Relaxed crystal structures

SrBePH (P4/nmm), relaxed in r2SCAN:
{"group": "P4/nmm", "origin": 2, "cell": {"a": 3.803, "c": 8.836}, "sites": [["Sr", "2c", 0.25, 0.25, 0.3318], ["Be", "2a", 0.75, 0.25, 0], ["P", "2c", 0.25, 0.25, 0.8604], ["H", "2b", 0.75, 0.25, 0.5]]}

RbPH2 (P21/m), relaxed in r2SCAN:
{"group": "P2_1/m", "cell": {"a": 5.634, "b": 4.515, "c": 7.262, "beta": 96.24}, "sites": [["Rb", "2e", 0.2399, 0.25, 0.2626], ["P", "2e", 0.2523, 0.25, 0.7455], ["H", "4f", 0.3035, 0.0215, 0.8796]]}

CsPH2 (Amm2), relaxed in r2SCAN:
{"group": "Amm2", "cell": {"a": 4.979, "b": 6.106, "c": 5.924}, "sites": [["Cs", "2a", 0, 0, 0], ["P", "2b", 0.5, 0, 0.4916], ["H", "4e", 0.5, 0.1688, 0.6592]]}

SrMgPH (P4/nmm), relaxed in r2SCAN:
{"group": "P4/nmm", "origin": 2, "cell": {"a": 4.195, "c": 8.93}, "sites": [["Sr", "2c", 0.25, 0.25, 0.3504], ["Mg", "2a", 0.75, 0.25, 0], ["P", "2c", 0.25, 0.25, 0.8318], ["H", "2b", 0.75, 0.25, 0.5]]}

NaPH2 (P21/m), relaxed in r2SCAN:
{"group": "P2_1/m", "cell": {"a": 4.815, "b": 4.01, "c": 6.399, "beta": 95.94}, "sites": [["Na", "2e", 0.2785, 0.25, 0.278], ["P", "2e", 0.214, 0.25, 0.7332], ["H", "4f", 0.2673, -0.0043, 0.8872]]}

CsPH2 (P21/m), relaxed in r2SCAN:
{"group": "P2_1/m", "cell": {"a": 5.938, "b": 4.745, "c": 7.623, "beta": 96.9}, "sites": [["Cs", "2e", 0.2333, 0.25, 0.2621], ["P", "2e", 0.2585, 0.25, 0.7497], ["H", "4f", 0.3142, 0.0325, 0.8768]]}

CsPH2 (Cmcm), relaxed in r2SCAN:
{"group": "Cmcm", "cell": {"a": 6.105, "b": 5.927, "c": 9.957}, "sites": [["Cs", "4a", 0, 0, 0], ["P", "4c", 0, 0.493, 0.25], ["H", "8g", 0.1688, 0.6605, 0.25]]}

CsPH2 (P21), relaxed in r2SCAN:
{"group": "P2_1", "cell": {"a": 6.488, "b": 6.453, "c": 4.292, "beta": 90.92}, "sites": [["Cs", "2a", 0.2467, 0.5, 0.001], ["P", "2a", 0.2399, -0.0054, 0.4884], ["H", "2a", 0.3997, 0.148, 0.4837], ["H", "2a", 0.2432, 0.9914, 0.8218]]}
